Relaxed surfaces of Ru3Al2Si (Cmmm)

Miller indices refer to the conventional cell with roughly a = 4.2 Å, b = 12.6 Å, c = 3.0 Å. A slab's termination, or an adsorbate's site, needn't be the most stable one. Unless it was free, the lattice is the bulk crystal's, which may come from another functional.

A (010) slab (6 Al, 9 Ru and 3 Si atoms), relaxed in r2SCAN:
18
Lattice="2.9515 0 0 0 4.1837 0 0 0 31.1862" pbc="T T F"
Al 1.476 0 7.231
Ru 0 2.092 7.357
Si 1.476 2.092 9.315
Ru 0 0 9.366
Ru 0 2.092 11.326
Al 1.476 0 11.474
Al 1.476 2.092 13.461
Ru 0 0 13.595
Si 1.476 0 15.593
Ru 0 2.092 15.593
Ru 0 0 17.591
Al 1.476 2.092 17.725
Al 1.476 0 19.712
Ru 0 2.092 19.86
Ru 0 0 21.82
Si 1.476 2.092 21.872
Ru 0 2.092 23.83
Al 1.476 0 23.955

A (100) slab (10 Al, 15 Ru and 5 Si atoms), relaxed in r2SCAN:
30
Lattice="2.9515 0 0 0 12.5131 0 0 0 22.7875" pbc="T T F"
Al 1.476 2.16 7.178
Ru 0 4.318 7.199
Ru 0 8.195 7.199
Al 1.476 10.353 7.178
Ru 0 0 7.302
Si 1.476 6.257 7.373
Si 1.476 0 9.309
Ru 0 2.019 9.305
Al 1.476 4.131 9.273
Al 1.476 8.382 9.273
Ru 0 10.494 9.305
Ru 0 6.257 9.381
Ru 0 0 11.394
Al 1.476 2.126 11.394
Ru 0 4.238 11.394
Si 1.476 6.257 11.394
Ru 0 8.275 11.394
Al 1.476 10.387 11.394
Ru 0 6.257 13.407
Si 1.476 0 13.478
Ru 0 2.019 13.483
Al 1.476 4.131 13.514
Al 1.476 8.382 13.514
Ru 0 10.494 13.483
Si 1.476 6.257 15.415
Ru 0 0 15.485
Al 1.476 2.16 15.609
Ru 0 4.318 15.589
Ru 0 8.195 15.589
Al 1.476 10.353 15.609

A (131) slab (10 Al, 15 Ru and 5 Si atoms), relaxed in r2SCAN:
30
Lattice="5.1201 0 0 -0.0079 7.2272 0 0 0 22.8566" pbc="T T F"
Ru 5.071 7.146 7.218
Al 2.524 0.034 7.261
Al 0.841 2.361 7.251
Ru 3.429 2.513 7.296
Ru 1.745 4.778 7.31
Si 4.364 4.81 7.36
Al 4.276 1.155 9.29
Si 2.589 3.603 9.333
Ru 3.403 5.949 9.328
Ru 1.722 1.269 9.392
Ru 0.018 3.593 9.384
Al 0.84 6.055 9.351
Si 0.866 2.398 11.428
Ru 3.427 2.398 11.428
Ru 1.721 4.73 11.394
Al 4.28 4.846 11.448
Al 2.565 7.177 11.409
Ru 0.012 0.066 11.463
Ru 1.715 1.203 13.472
Si 4.264 1.193 13.524
Ru 0.011 3.528 13.464
Al 0.885 5.968 13.506
Ru 3.442 6.074 13.528
Al 2.577 3.641 13.567
Ru 5.108 0.018 15.546
Si 2.481 7.214 15.497
Ru 3.424 2.283 15.56
Al 0.892 2.435 15.606
Al 4.329 4.762 15.596
Ru 1.774 4.877 15.639

A (110) slab (16 Al, 24 Ru and 8 Si atoms), relaxed in r2SCAN:
48
Lattice="2.9515 0 0 0 13.194 0 0 0 30.2914" pbc="T T F"
Ru 0 0.051 7.437
Al 1.476 4.368 7.943
Al 1.476 11.165 7.92
Ru 0 2.453 8.515
Ru 0 9.13 8.561
Si 1.476 0.576 9.305
Si 1.476 7.357 9.331
Ru 0 5.428 9.655
Ru 0 11.89 9.893
Al 1.476 3.345 10.457
Al 1.476 9.89 10.508
Ru 0 1.329 11.17
Ru 0 7.914 11.231
Al 1.476 5.893 11.802
Al 1.476 12.495 11.881
Ru 0 3.896 12.479
Ru 0 10.47 12.541
Si 1.476 1.995 13.148
Si 1.476 8.595 13.216
Ru 0 0.1 13.798
Ru 0 6.685 13.791
Al 1.476 4.681 14.455
Al 1.476 11.261 14.473
Ru 0 2.664 15.109
Ru 0 9.239 15.182
Al 1.476 0.643 15.819
Al 1.476 7.222 15.836
Ru 0 5.219 16.5
Ru 0 11.803 16.493
Si 1.476 3.309 17.075
Si 1.476 9.909 17.144
Ru 0 1.434 17.751
Ru 0 8.008 17.812
Al 1.476 12.603 18.41
Al 1.476 6.011 18.489
Ru 0 3.989 19.06
Ru 0 10.574 19.122
Al 1.476 2.013 19.783
Al 1.476 8.559 19.835
Ru 0 0.013 20.398
Ru 0 6.475 20.636
Si 1.476 4.547 20.96
Si 1.476 11.327 20.986
Ru 0 2.774 21.73
Ru 0 9.451 21.777
Al 1.476 7.535 22.348
Al 1.476 0.738 22.372
Ru 0 11.853 22.855
